Relaxed structures from a DFT study of C on Si's site near the interface of nitrided SiO2 on 4H-SiC(11-20)

They can include metastable forms and reference structures, such as a clean host or a free molecule. Learned potentials proposed many of the starting structures, and made any amorphous part.

A periodic cell (C137H8N24O120Si213), relaxed in HSE06:
502
Lattice="10.6618 10.0772 0 -10.6618 10.0772 0 0.2082 1.0451 27.3764" pbc="T T T"
Si 0.962 2.888 0.646
Si -8.022 10.249 0.613
C -7.931 12.21 0.578
C 2.698 12.164 0.59
Si -0.602 5.485 0.681
Si -4.442 7.815 0.713
C -4.353 9.69 0.712
C 6.305 9.694 0.725
Si 2.596 10.167 0.653
Si -2.642 10.483 0.736
Si 8.016 10.486 0.743
Si 0.944 12.947 0.65
Si -0.716 15.466 0.686
N 0.919 4.645 0.845
Si 4.602 5.29 0.796
Si 6.214 7.821 0.75
Si -4.393 12.933 0.8
Si 6.262 12.927 0.791
Si 4.597 15.349 0.791
Si 0.942 17.922 0.784
N -4.442 4.599 0.902
N -6.012 7.026 0.921
N 4.64 7.042 0.919
C 0.996 7.832 0.941
N 1.005 9.381 0.942
N -9.649 9.607 0.867
N -2.812 12.227 0.929
N 7.853 12.235 0.919
N -4.443 14.683 0.917
N 0.868 14.711 0.859
N -0.642 17.214 0.917
N -0.406 7.234 0.987
C 0.049 2.136 2.134
C -1.687 4.709 2.1
C -3.4 7.177 2.13
C -7.035 9.657 2.134
C 0.051 12.165 2.129
C -1.72 14.737 2.132
Si 0.081 0.244 2.179
Si -1.735 2.803 2.165
C 3.585 4.66 2.232
Si -3.469 5.292 2.184
Si 1.824 5.303 2.19
C 1.814 7.226 2.151
C 7.216 7.17 2.181
Si -7 7.748 2.211
Si -1.604 7.823 2.188
Si 3.639 7.761 2.201
C -1.7 9.708 2.171
C 3.626 9.656 2.155
C 8.969 9.704 2.165
Si -5.28 10.342 2.208
Si 0.082 10.251 2.188
Si 5.378 10.345 2.215
Si -7.079 12.831 2.212
Si -1.743 12.841 2.186
Si 3.576 12.807 2.213
C 3.583 14.709 2.227
Si 1.819 15.344 2.205
Si -3.49 15.359 2.215
C 1.887 17.227 2.223
Si -1.672 17.878 2.195
C -5.315 12.227 2.258
C 5.345 12.224 2.255
Si 0.925 2.764 3.72
C -4.36 4.668 3.749
C 0.947 4.663 3.741
Si -0.829 5.298 3.724
Si -4.336 7.799 3.722
Si 6.297 7.801 3.741
C -9.717 9.689 3.743
C -4.368 9.692 3.732
C 6.292 9.695 3.737
Si -7.936 10.297 3.713
Si -2.589 10.329 3.743
Si 2.722 10.293 3.73
Si 8.076 10.335 3.735
C -7.965 12.199 3.731
C 2.697 12.189 3.74
C 8.074 12.243 3.742
Si 0.921 12.814 3.723
C 0.937 14.712 3.748
Si -0.834 15.358 3.729
Si 4.499 5.277 3.77
C -6.123 7.174 3.763
C -0.821 7.195 3.775
C 4.505 7.176 3.764
Si 0.958 7.805 3.764
C 0.941 9.688 3.771
C -2.595 12.229 3.76
Si -4.387 12.846 3.771
Si 6.28 12.852 3.761
C -4.374 14.739 3.77
Si 4.506 15.349 3.759
C -0.82 17.26 3.757
Si 0.967 17.871 3.755
Si 0.066 0.244 5.281
C 0.056 2.14 5.271
Si -1.717 2.768 5.285
C 3.61 4.641 5.293
C -1.714 4.657 5.268
Si -3.488 5.287 5.285
Si 1.835 5.275 5.283
C -3.477 7.18 5.274
C 1.853 7.171 5.282
C 7.177 7.18 5.28
Si -7.029 7.796 5.286
Si -1.707 7.806 5.296
Si 3.626 7.799 5.295
C -7.042 9.686 5.263
C -1.715 9.693 5.285
C 3.621 9.687 5.275
C 8.951 9.694 5.276
Si -5.263 10.315 5.273
Si 0.06 10.321 5.298
Si 5.4 10.321 5.277
C -5.277 12.211 5.292
C 0.051 12.212 5.28
C 5.389 12.216 5.287
Si -7.058 12.828 5.277
Si -1.72 12.841 5.294
Si 3.606 12.829 5.278
C -1.719 14.73 5.276
C 3.613 14.718 5.288
Si 1.834 15.347 5.281
Si -3.493 15.363 5.295
C 1.853 17.246 5.284
Si -1.708 17.881 5.285
Si 0.945 2.759 6.812
C 0.947 4.647 6.818
C -4.381 4.653 6.821
Si -0.826 5.283 6.812
Si 4.502 5.277 6.826
C -6.15 7.174 6.825
C -0.818 7.177 6.824
C 4.511 7.174 6.828
Si -4.376 7.8 6.809
Si 0.956 7.798 6.818
Si 6.286 7.802 6.815
C -9.709 9.687 6.823
C -4.381 9.688 6.812
C 0.952 9.687 6.833
C 6.283 9.69 6.813
Si -7.935 10.317 6.811
Si -2.605 10.323 6.821
Si 2.726 10.319 6.818
Si 8.06 10.323 6.815
C -7.942 12.21 6.818
C -2.612 12.216 6.83
C 2.721 12.212 6.821
C 8.053 12.218 6.822
Si -4.388 12.839 6.824
Si 0.945 12.836 6.816
Si 6.276 12.841 6.82
C -4.383 14.728 6.827
C 0.947 14.724 6.82
Si -0.826 15.359 6.815
Si 4.503 15.355 6.822
C -0.819 17.254 6.818
Si 0.958 17.874 6.815
C -3.484 7.176 8.341
C 1.847 7.173 8.346
C 7.178 7.176 8.343
Si -5.271 10.32 8.345
Si 5.392 10.323 8.346
C 5.384 12.216 8.349
C 1.846 17.251 8.347
Si -1.708 17.876 8.35
C 0.055 2.133 8.35
Si -1.721 2.759 8.36
C -1.718 4.648 8.35
C 3.61 4.648 8.357
Si -3.492 5.283 8.354
Si 1.835 5.278 8.352
Si -7.041 7.799 8.358
Si -1.709 7.799 8.353
Si 3.621 7.8 8.36
C -7.047 9.688 8.353
C -1.713 9.688 8.357
C 3.615 9.69 8.357
C 8.95 9.688 8.352
Si 0.062 10.318 8.372
C -5.279 12.214 8.352
C 0.055 12.211 8.355
Si -7.054 12.836 8.36
Si -1.721 12.836 8.365
Si 3.609 12.837 8.362
C -1.718 14.725 8.353
C 3.612 14.726 8.356
Si -3.492 15.36 8.357
Si 1.836 15.356 8.354
Si 0.063 20.395 8.365
Si 0.936 2.753 9.892
C 0.942 4.642 9.886
C -4.385 4.652 9.889
Si -0.834 5.275 9.89
Si 4.503 5.281 9.888
C -6.145 7.178 9.896
C -0.816 7.17 9.881
C 4.517 7.178 9.895
Si -4.37 7.8 9.876
Si 0.961 7.795 9.881
Si 6.293 7.801 9.876
C -9.71 9.684 9.914
C -4.379 9.689 9.874
C 0.952 9.684 9.919
C 6.284 9.69 9.873
Si -7.934 10.315 9.9
Si -2.602 10.319 9.894
Si 2.727 10.317 9.902
Si 8.06 10.319 9.89
C -7.947 12.211 9.904
C -2.616 12.213 9.903
C 2.715 12.212 9.907
C 8.046 12.213 9.899
Si -4.392 12.84 9.883
Si 0.936 12.831 9.896
Si 6.27 12.841 9.882
C -4.385 14.729 9.89
C 0.943 14.72 9.888
Si -0.833 15.352 9.892
Si 4.503 15.359 9.889
C -0.815 17.248 9.879
Si 0.962 17.871 9.881
C 0.043 2.127 11.426
Si -1.74 2.745 11.449
C -1.736 4.639 11.433
C 3.622 4.655 11.421
Si -3.508 5.285 11.428
Si 1.837 5.266 11.415
C -3.478 7.181 11.403
C 1.857 7.173 11.399
C 7.185 7.182 11.401
Si -7.025 7.797 11.439
Si -1.692 7.798 11.414
Si 3.636 7.798 11.437
C -7.045 9.695 11.444
C -1.717 9.69 11.432
C 3.617 9.696 11.445
C 8.945 9.691 11.429
Si -5.259 10.323 11.404
Si 5.403 10.324 11.403
C -5.278 12.224 11.412
C 0.044 12.205 11.43
C 5.384 12.225 11.412
Si -7.067 12.841 11.444
Si 3.595 12.842 11.449
C -1.735 14.717 11.435
C 3.622 14.733 11.424
Si 1.837 15.344 11.419
Si -3.507 15.363 11.427
C 1.857 17.251 11.401
Si -1.691 17.876 11.411
Si 0.06 10.308 11.47
Si -1.739 12.822 11.453
Si 0.06 20.385 11.465
Si -0.816 5.282 12.942
C -0.766 7.169 12.939
C -4.361 9.691 12.942
C 6.299 9.692 12.94
Si -0.816 15.36 12.944
C -0.766 17.246 12.938
Si 0.891 2.718 12.992
C 0.931 4.622 12.957
Si 4.483 5.288 12.979
C -6.103 7.171 13.005
C 4.561 7.171 12.998
Si -4.336 7.795 12.96
Si 1.002 7.787 12.953
Si 6.326 7.796 12.956
Si -7.952 10.336 12.988
Si -2.584 10.297 12.999
Si 2.71 10.336 12.99
Si 8.076 10.298 12.995
C -7.995 12.22 13.021
C -2.64 12.202 13.027
C 2.667 12.221 13.028
C 8.02 12.203 13.024
Si -4.41 12.845 12.965
Si 0.891 12.795 12.997
Si 6.25 12.847 12.967
C -4.394 14.736 13.002
C 0.931 14.7 12.962
C 6.267 14.737 13.006
Si 4.481 15.365 12.985
Si 1.002 17.865 12.954
C 0.955 9.676 13.069
C 0.954 19.753 13.066
N 2.021 7.102 14.211
N -5.439 12.215 14.237
N 5.22 12.217 14.24
N -3.33 17.214 14.249
N 2.019 17.18 14.216
N -0.087 2.001 14.301
N 3.491 4.623 14.287
N -3.33 7.134 14.254
N -1.644 9.575 14.334
N 9.015 9.577 14.328
N -0.087 12.077 14.308
N 3.489 14.702 14.295
Si 1.884 5.37 14.385
Si -1.72 7.813 14.414
Si -5.313 10.453 14.357
Si 5.349 10.456 14.356
Si -7.018 12.95 14.448
Si 1.88 15.448 14.393
Si -3.418 15.46 14.448
Si -1.72 17.893 14.41
Si -1.666 2.765 14.515
C -1.662 4.668 14.529
Si -3.419 5.379 14.454
Si -7.072 7.821 14.465
Si 3.592 7.821 14.456
C -7.011 9.686 14.463
C 3.653 9.685 14.462
Si -1.666 12.843 14.519
Si 3.64 12.951 14.46
C -1.662 14.746 14.532
Si -0.058 10.327 14.56
Si -0.063 20.407 14.552
H -7.519 10.043 15.367
H 3.144 10.039 15.368
O -4.33 10.104 15.58
O 6.336 10.117 15.578
O 0.92 5.16 15.701
O -1.014 7.11 15.723
O 0.915 15.239 15.71
O -1.017 17.192 15.721
O -4.2 4.938 15.801
H -2.244 12.349 15.787
H 8.42 12.348 15.784
O -4.203 15.029 15.793
Si -0.678 5.504 15.895
O -6.501 7.328 15.902
O 4.172 7.321 15.886
Si -0.684 15.585 15.901
O -7.52 12.605 15.975
O 3.136 12.607 15.989
O 0.445 9.904 16.085
O 0.427 19.989 16.079
O 4.145 4.682 17.1
O 4.145 14.747 17.117
Si -4.29 10.011 17.162
Si 6.364 10.015 17.16
Si -4.939 15.134 17.207
Si 5.725 15.12 17.218
O -1.113 5.072 17.391
Si -6.047 7.589 17.427
Si 4.609 7.596 17.412
Si -7.338 13.402 17.391
Si 3.322 13.391 17.414
O -1.13 15.163 17.398
O -5.545 9.111 17.624
O 5.097 9.124 17.605
O -2.915 9.341 17.61
O 7.727 9.326 17.611
Si 0.528 9.979 17.722
Si 0.511 20.046 17.714
O -4.846 6.557 17.757
O 5.81 6.568 17.756
O -4.274 11.49 17.757
O 6.391 11.487 17.768
O 0.41 1.437 18.136
O 1.894 3.575 18.067
O 0.389 11.528 18.119
O 1.901 13.639 18.115
O -4.271 14.078 18.223
O 6.389 14.069 18.242
O -8.75 9.389 18.273
O 1.942 9.447 18.309
O 3.389 7.334 18.433
O -6.455 12.587 18.484
O 4.207 12.572 18.503
O 3.408 17.397 18.463
O -0.602 9.17 18.568
O -0.623 19.245 18.56
Si -4.85 12.648 18.691
Si 5.812 12.637 18.712
Si 0.941 2.669 19.01
Si -0.794 5.027 18.972
Si -2.15 9.299 19.024
Si 8.494 9.288 19.022
Si 0.913 12.738 19.029
Si -0.825 15.104 18.983
O 0.433 6.031 19.32
Si -7.953 8.473 19.349
O 0.403 16.103 19.34
O -0.356 3.538 19.415
Si 2.74 8.491 19.353
O -0.386 13.613 19.413
O -2.769 8.035 19.813
O -2.784 18.104 19.813
O -2.051 5.502 19.885
O -2.081 15.575 19.904
O -2.418 10.601 19.961
O 8.234 10.587 19.964
O 3.968 9.224 20.102
O -6.765 9.291 20.069
O -4.383 12.414 20.2
O 6.279 12.393 20.221
O 1.701 12.224 20.339
O -8.867 12.273 20.293
O 1.782 7.886 20.507
O 1.762 17.942 20.515
Si 0.656 6.769 20.746
Si -2.231 6.862 20.767
Si 0.628 16.832 20.769
Si -2.264 16.938 20.784
Si -3.497 11.294 20.959
Si 7.179 11.285 20.982
O -0.763 7.385 21.234
O -0.792 17.449 21.259
O -4.557 10.154 21.431
Si -6.135 9.772 21.469
Si 4.545 9.774 21.504
O 6.131 10.146 21.499
O 3.748 11.145 21.745
O -6.949 11.109 21.832
Si -8.327 11.926 21.759
Si 2.321 11.87 21.775
O 1.032 5.698 21.905
O 0.994 15.752 21.927
O -3.194 6.618 22.03
O -3.254 16.728 22.038
O -2.692 12.065 22.136
O 8.029 12.068 22.122
O -6.37 8.584 22.538
O 1.254 10.918 22.544
O -9.504 11.072 22.484
O 4.219 8.666 22.638
O -8.003 13.244 22.644
O -0.991 4.137 22.68
O 2.613 13.192 22.663
O -1.06 14.195 22.654
O -3.746 14.337 22.932
Si -2.432 13.385 23.047
O 7.003 14.316 22.991
Si -2.344 3.288 23.058
Si 0.182 5.169 23.181
Si 0.127 15.195 23.182
Si -3.803 5.822 23.315
Si -3.896 15.913 23.3
O -5.338 6.329 23.579
O 5.235 6.36 23.58
Si -5.725 7.901 23.846
Si 4.8 7.908 23.941
O -0.448 6.401 23.988
O -0.51 16.409 24.006
O -4.281 8.568 24.054
Si 0.967 10.8 24.132
Si -9.644 10.856 24.079
Si 2.319 3.4 24.207
O 6.225 8.583 24.22
Si 2.278 13.42 24.226
O 1.211 4.554 24.253
O 1.127 14.534 24.254
O -0.612 10.848 24.365
O -8.749 9.607 24.53
O 10.136 10.715 24.46
O -2.203 12.92 24.588
O 8.585 12.853 24.576
O -2.932 6.037 24.675
O -3.026 16.074 24.667
O 1.648 9.493 24.76
O -9.023 12.15 24.827
O 1.664 12.069 24.858
O -1.777 8.332 25.001
O 7.555 10.524 25.028
O -3.155 10.564 25.043
O -1.837 18.329 24.982
Si -1.534 6.74 25.112
O -6.659 8.237 25.137
O -7.062 13.828 25.11
O 3.553 13.816 25.119
Si -1.612 16.737 25.116
O 3.789 8.159 25.207
Si 7.394 8.943 25.234
Si -3.243 8.972 25.192
Si 8.891 11.404 25.206
Si -1.835 11.473 25.193
Si -7.815 9.186 25.775
Si 2.682 9.12 25.944
O -1.075 6.285 26.595
O -3.737 8.412 26.617
O -7.27 10.497 26.625
Si 4.024 14.04 26.645
Si -6.61 14.073 26.638
O -1.161 16.235 26.59
O 6.987 8.403 26.692
O 3.345 10.445 26.66
H 0.428 3.631 26.786
O -1.507 11.428 26.77
O 9.16 11.399 26.791
O 5.581 13.535 26.849
O -5.06 13.555 26.848
H 0.411 13.693 26.788
O 1.887 18.459 26.799
O 4.127 5.621 26.867
O 4.104 15.667 26.877
O 1.801 8.403 27.128
H -4.682 11.083 27.199
H 5.972 11.076 27.209

A periodic cell (C137H8N24O120Si213, charge -1, net moment 1 μB), relaxed in HSE06:
502
Lattice="10.6618 10.0772 0 -10.6618 10.0772 0 0.2082 1.0451 27.3764" pbc="T T T"
Si -8.015 10.236 0.624
Si 2.584 10.316 0.616
C -7.922 12.184 0.586
C 2.78 12.285 0.57
Si 0.965 2.832 0.662
Si -0.658 5.338 0.692
Si -4.426 7.829 0.725
Si 6.196 7.823 0.746
C -4.343 9.7 0.721
C 6.295 9.695 0.721
Si -2.63 10.496 0.744
Si 8.007 10.478 0.745
Si 0.959 12.93 0.675
Si -0.709 15.47 0.694
Si 4.593 5.282 0.797
N 0.978 10.033 0.78
Si -4.386 12.934 0.808
Si 6.271 12.939 0.793
Si 4.617 15.384 0.798
Si 0.944 17.919 0.791
N -4.43 4.613 0.916
N 0.904 4.574 0.869
N 4.629 7.032 0.909
N -5.998 7.055 0.934
C 0.963 7.414 0.927
N -9.647 9.603 0.873
N -2.802 12.244 0.944
N 7.855 12.224 0.925
N -4.449 14.684 0.919
N 0.871 14.73 0.866
N -0.643 17.221 0.92
N -0.432 7.047 0.979
C -1.708 4.647 2.131
C 1.808 7.13 2.14
C -3.381 7.175 2.134
C -7.03 9.657 2.146
C 3.61 9.673 2.133
Si 0.112 10.39 2.131
C -1.736 14.772 2.139
Si 0.078 0.227 2.19
C 0.044 2.106 2.154
Si -1.746 2.764 2.19
C 3.592 4.624 2.234
Si 1.827 5.231 2.216
Si -3.466 5.288 2.201
C 7.202 7.18 2.178
Si -6.993 7.755 2.224
Si -1.571 7.815 2.155
Si 3.604 7.774 2.165
C -1.666 9.717 2.15
C 8.962 9.698 2.17
Si -5.271 10.34 2.214
Si 5.358 10.347 2.209
C 0.017 12.283 2.202
Si -7.069 12.809 2.218
Si 3.594 12.846 2.199
Si -1.747 12.886 2.208
C 3.597 14.743 2.231
Si -3.5 15.373 2.215
Si 1.822 15.355 2.205
C 1.892 17.237 2.231
Si -1.681 17.876 2.195
C -5.308 12.22 2.265
C 5.355 12.232 2.255
Si 0.92 2.74 3.733
Si -0.828 5.284 3.723
C 4.485 7.178 3.742
Si -4.322 7.801 3.722
Si 0.958 7.814 3.72
Si 6.278 7.804 3.732
C -4.356 9.692 3.734
C 0.94 9.698 3.73
C 6.283 9.695 3.735
Si -7.935 10.292 3.72
Si -2.569 10.328 3.721
Si 2.713 10.305 3.695
Si 8.065 10.323 3.741
C -7.965 12.189 3.739
C 2.695 12.211 3.725
Si 0.916 12.856 3.738
Si -0.833 15.369 3.731
C 0.938 4.626 3.759
C -4.361 4.668 3.762
Si 4.492 5.278 3.764
C -6.113 7.183 3.774
C -0.815 7.186 3.758
C -9.716 9.682 3.754
C -2.6 12.234 3.768
C 8.067 12.223 3.762
Si -4.385 12.846 3.775
Si 6.278 12.849 3.764
C -4.38 14.742 3.771
C 0.946 14.746 3.765
Si 4.51 15.361 3.765
C -0.824 17.268 3.761
Si 0.968 17.869 3.761
Si 0.062 0.236 5.288
C 0.051 2.127 5.285
Si -1.719 2.762 5.291
C 3.606 4.64 5.293
C -1.714 4.651 5.274
Si -3.486 5.287 5.29
Si 1.83 5.275 5.279
C -3.469 7.18 5.277
C 1.844 7.172 5.262
C 7.169 7.181 5.275
Si -7.022 7.8 5.292
Si -1.698 7.807 5.28
Si 3.614 7.805 5.274
C -7.036 9.687 5.27
C -1.707 9.695 5.276
C 3.613 9.694 5.262
C 8.946 9.689 5.283
Si -5.255 10.316 5.27
Si 0.071 10.322 5.266
Si 5.39 10.322 5.27
C -5.279 12.211 5.296
C 0.055 12.218 5.29
C 5.384 12.217 5.29
Si -7.058 12.827 5.278
Si -1.717 12.842 5.294
Si 3.601 12.832 5.267
C -1.72 14.734 5.278
C 3.615 14.725 5.293
Si -3.495 15.364 5.292
Si 1.839 15.361 5.288
C 1.859 17.255 5.295
Si -1.714 17.879 5.285
Si 0.943 2.757 6.815
C 0.946 4.646 6.821
C -4.38 4.653 6.827
Si -0.825 5.283 6.811
Si 4.499 5.28 6.819
C -6.145 7.175 6.832
C -0.817 7.176 6.818
C 4.505 7.176 6.817
Si -4.37 7.801 6.807
Si 0.957 7.8 6.8
Si 6.28 7.803 6.807
C -9.709 9.686 6.83
C -4.376 9.689 6.812
C 0.952 9.689 6.821
C 6.279 9.691 6.812
Si -7.934 10.317 6.812
Si -2.598 10.323 6.81
Si 2.725 10.32 6.804
Si 8.055 10.322 6.816
C -7.943 12.21 6.823
C -2.611 12.217 6.832
C 2.721 12.215 6.819
C 8.05 12.216 6.829
Si -4.387 12.839 6.823
Si 0.945 12.837 6.817
Si 6.273 12.841 6.819
C -4.386 14.729 6.828
C 0.948 14.728 6.826
Si -0.826 15.36 6.814
Si 4.505 15.356 6.823
C -0.82 17.254 6.82
Si 0.959 17.876 6.819
Si 1.834 5.279 8.349
C -3.482 7.176 8.343
C 1.845 7.174 8.339
C 7.176 7.177 8.34
Si -1.707 7.799 8.346
Si -5.268 10.321 8.342
Si 5.389 10.323 8.342
Si -1.71 17.876 8.348
C 0.054 2.133 8.356
Si -1.722 2.759 8.362
C -1.718 4.648 8.353
C 3.61 4.649 8.356
Si -3.491 5.283 8.354
Si -7.039 7.799 8.36
Si 3.618 7.801 8.35
C -7.046 9.689 8.356
C -1.711 9.688 8.353
C 3.613 9.691 8.353
C 8.948 9.688 8.355
Si 0.064 10.318 8.36
C -5.279 12.214 8.353
C 0.056 12.212 8.359
C 5.383 12.216 8.352
Si -7.054 12.837 8.358
Si -1.72 12.836 8.363
Si 3.607 12.838 8.357
C -1.719 14.725 8.355
C 3.612 14.727 8.36
Si -3.493 15.36 8.353
Si 1.836 15.356 8.355
C 1.847 17.251 8.352
Si 0.062 20.395 8.367
Si 0.935 2.753 9.893
C 0.942 4.643 9.886
C -4.385 4.652 9.892
Si -0.834 5.275 9.888
Si 4.503 5.282 9.883
C -6.144 7.178 9.899
C -0.815 7.17 9.879
C 4.516 7.179 9.891
Si -4.368 7.8 9.874
Si 0.962 7.795 9.873
Si 6.291 7.802 9.871
C -9.71 9.684 9.918
C -4.377 9.688 9.874
C 0.952 9.685 9.915
C 6.282 9.69 9.873
Si -7.934 10.316 9.899
Si -2.6 10.319 9.888
Si 2.727 10.317 9.896
Si 8.059 10.319 9.889
C -7.948 12.211 9.905
C -2.616 12.213 9.904
C 2.715 12.213 9.907
C 8.044 12.213 9.903
Si -4.392 12.84 9.882
Si 0.936 12.83 9.895
Si 6.268 12.841 9.882
C -4.385 14.729 9.89
C 0.942 14.72 9.892
Si -0.833 15.352 9.891
Si 4.503 15.358 9.889
C -0.816 17.248 9.88
Si 0.962 17.871 9.882
C 0.043 2.127 11.428
Si -1.741 2.745 11.45
C -1.736 4.639 11.434
C 3.622 4.656 11.42
Si -3.508 5.285 11.428
Si 1.837 5.267 11.412
C -3.477 7.181 11.404
C 1.856 7.174 11.396
C 7.184 7.182 11.4
Si -7.025 7.797 11.439
Si -1.691 7.798 11.409
Si 3.636 7.798 11.431
C -7.045 9.694 11.445
C -1.716 9.69 11.431
C 3.616 9.696 11.443
C 8.944 9.691 11.43
Si -5.258 10.322 11.402
Si 5.402 10.324 11.4
C -5.278 12.224 11.412
C 0.044 12.204 11.432
C 5.383 12.225 11.414
Si -7.066 12.841 11.442
Si 3.594 12.841 11.447
C -1.735 14.717 11.436
C 3.622 14.733 11.426
Si 1.836 15.343 11.419
Si -3.507 15.362 11.424
C 1.857 17.25 11.404
Si -1.692 17.876 11.41
Si 0.06 10.307 11.465
Si -1.739 12.822 11.451
Si 0.059 20.385 11.465
Si -0.816 5.282 12.94
C -0.766 7.168 12.938
Si 1.002 7.787 12.949
C -4.361 9.69 12.941
C 6.299 9.692 12.94
Si -0.816 15.359 12.944
C -0.766 17.246 12.939
Si 0.891 2.717 12.991
C 0.932 4.622 12.957
Si 4.483 5.288 12.976
C -6.102 7.17 13.006
C 4.561 7.17 12.996
Si -4.335 7.794 12.959
Si 6.326 7.796 12.954
Si -7.952 10.335 12.987
Si -2.583 10.296 12.996
Si 2.709 10.336 12.986
Si 8.076 10.298 12.994
C -7.995 12.219 13.021
C -2.64 12.202 13.028
C 2.666 12.22 13.028
C 8.019 12.203 13.027
Si -4.41 12.844 12.964
Si 0.89 12.794 12.996
Si 6.249 12.846 12.967
C -4.394 14.736 13.002
C 0.931 14.699 12.964
C 6.267 14.736 13.008
Si 4.481 15.364 12.985
Si 1.002 17.864 12.954
C 0.955 9.675 13.068
C 0.954 19.753 13.068
N 2.021 7.102 14.209
N -5.439 12.214 14.239
N 5.219 12.216 14.242
N -3.331 17.214 14.249
N 2.018 17.179 14.218
N -0.087 2.001 14.303
N 3.492 4.623 14.286
N -3.329 7.134 14.254
N -1.644 9.575 14.334
N 9.015 9.576 14.33
N -0.087 12.077 14.309
N 3.488 14.701 14.298
Si 1.884 5.37 14.382
Si -1.718 7.813 14.411
Si -5.313 10.452 14.355
Si 5.347 10.455 14.354
Si -7.019 12.95 14.445
Si 1.879 15.447 14.394
Si -3.419 15.459 14.446
Si -1.721 17.892 14.41
Si -1.666 2.765 14.515
C -1.661 4.668 14.529
Si -3.419 5.379 14.453
Si -7.072 7.82 14.464
Si 3.591 7.82 14.453
C -7.011 9.685 14.463
C 3.652 9.685 14.46
Si -1.667 12.841 14.518
Si 3.639 12.95 14.46
C -1.663 14.745 14.533
Si -0.058 10.326 14.559
Si -0.062 20.406 14.552
H -7.519 10.043 15.367
H 3.143 10.039 15.365
O -4.331 10.098 15.579
O 6.332 10.111 15.577
O 0.922 5.16 15.7
O -1.013 7.11 15.721
O 0.914 15.238 15.712
O -1.019 17.19 15.723
O -4.198 4.939 15.803
H -2.244 12.349 15.787
H 8.422 12.349 15.786
O -4.206 15.028 15.791
Si -0.676 5.504 15.893
O -6.501 7.325 15.902
O 4.168 7.323 15.888
Si -0.686 15.583 15.903
O -7.526 12.605 15.971
O 3.134 12.605 15.99
O 0.444 9.908 16.087
O 0.431 19.988 16.08
O 4.14 4.68 17.099
O 4.146 14.742 17.12
Si -4.292 10.005 17.16
Si 6.365 10.01 17.158
Si -4.943 15.131 17.205
Si 5.726 15.116 17.219
O -1.11 5.071 17.389
Si -6.049 7.585 17.427
Si 4.607 7.595 17.413
Si -7.343 13.4 17.387
Si 3.323 13.386 17.417
O -1.131 15.16 17.401
O -5.547 9.107 17.624
O 5.099 9.12 17.609
O -2.918 9.335 17.61
O 7.73 9.32 17.603
Si 0.53 9.978 17.725
Si 0.514 20.041 17.715
O -4.849 6.553 17.76
O 5.807 6.564 17.755
O -4.276 11.486 17.75
O 6.396 11.483 17.764
O 0.411 1.43 18.142
O 1.891 3.57 18.068
O 0.398 11.524 18.133
O 1.907 13.633 18.126
O -4.276 14.073 18.218
O 6.391 14.064 18.241
O -8.746 9.386 18.278
O 1.941 9.437 18.309
O 3.39 7.33 18.437
O -6.46 12.58 18.477
O 4.212 12.564 18.501
O 3.404 17.39 18.461
O -0.605 9.168 18.566
O -0.621 19.235 18.555
Si -4.855 12.642 18.685
Si 5.817 12.63 18.712
Si 0.94 2.665 19.015
Si -0.794 5.024 18.971
Si -2.152 9.296 19.024
Si 8.496 9.278 19.016
Si 0.92 12.734 19.047
Si -0.825 15.101 18.986
O 0.434 6.024 19.323
O 0.401 16.102 19.341
O -0.36 3.532 19.412
Si -7.952 8.466 19.352
Si 2.738 8.485 19.358
O -0.384 13.61 19.416
O -2.768 8.033 19.814
O -2.786 18.093 19.801
O -2.053 5.5 19.878
O -2.081 15.569 19.907
O -2.421 10.602 19.955
O 8.238 10.577 19.957
O 3.963 9.219 20.107
O -6.758 9.273 20.073
O -4.393 12.406 20.193
O 6.288 12.384 20.218
O -8.869 12.273 20.299
O 1.7 12.227 20.361
O 1.779 7.878 20.509
O 1.76 17.938 20.517
Si 0.654 6.76 20.752
Si -2.234 6.856 20.767
Si 0.623 16.829 20.773
Si -2.268 16.935 20.785
Si -3.499 11.294 20.956
Si 7.183 11.271 20.98
O -0.765 7.375 21.236
O -0.797 17.453 21.254
O -4.553 10.149 21.429
Si -6.13 9.762 21.473
Si 4.545 9.772 21.508
O 6.136 10.13 21.488
O 3.77 11.159 21.73
O -6.947 11.099 21.822
Si -8.325 11.918 21.764
Si 2.341 11.88 21.795
O 1.03 5.687 21.906
O 0.983 15.75 21.928
O -3.202 6.604 22.022
O -3.261 16.734 22.036
O 8.035 12.048 22.119
O -2.697 12.077 22.121
O -6.356 8.58 22.546
O -9.499 11.061 22.488
O 4.213 8.673 22.643
O 1.297 10.918 22.579
O -7.992 13.232 22.649
O -0.982 4.11 22.666
O 2.644 13.211 22.665
O -1.077 14.203 22.652
O -3.762 14.347 22.919
Si -2.449 13.393 23.043
O 7.006 14.299 22.966
Si -2.34 3.272 23.052
Si 0.182 5.146 23.181
Si 0.118 15.19 23.187
Si -3.814 5.802 23.305
Si -3.907 15.921 23.302
O -5.351 6.309 23.561
O 5.227 6.37 23.582
Si -5.717 7.883 23.852
O -0.467 6.363 23.989
Si 4.784 7.918 23.958
O -0.513 16.406 24.011
O -4.258 8.517 24.06
Si -9.64 10.845 24.085
Si 2.328 3.387 24.214
O 6.219 8.585 24.22
Si 1.005 10.818 24.175
Si 2.311 13.445 24.232
O 1.118 14.518 24.245
O 1.216 4.538 24.25
O -0.58 10.902 24.366
O -8.745 9.596 24.533
O 10.139 10.711 24.462
O 8.588 12.847 24.571
O -2.239 12.919 24.578
O -2.951 6.004 24.667
O -3.028 16.071 24.664
O 1.634 9.497 24.814
O -9.015 12.137 24.829
O 1.739 12.081 24.868
O -1.761 8.274 25.049
O -3.123 10.526 24.978
O 7.555 10.523 25.017
O -1.844 18.327 24.973
Si -1.546 6.676 25.13
O -6.651 8.237 25.136
O -7.056 13.812 25.117
O 3.575 13.902 25.107
Si -1.616 16.736 25.122
O 3.78 8.166 25.215
Si -3.221 8.944 25.194
Si 7.388 8.944 25.234
Si 8.891 11.398 25.208
Si -1.837 11.476 25.178
Si -7.809 9.178 25.783
Si 2.668 9.108 26.003
O -1.111 6.135 26.591
O -3.74 8.426 26.624
O -7.266 10.489 26.631
Si -6.607 14.059 26.649
Si 4.057 14.135 26.636
O -1.166 16.245 26.596
O 6.988 8.406 26.692
O 3.353 10.419 26.703
H 0.433 3.559 26.804
O -1.554 11.436 26.751
O 9.155 11.389 26.792
O 5.61 13.594 26.827
H 0.417 13.702 26.815
O 4.161 15.765 26.839
O 1.888 18.456 26.804
O 4.12 5.606 26.87
O -5.056 13.549 26.857
O 1.792 8.243 27.088
H -4.675 11.086 27.206
H 5.96 11.081 27.207
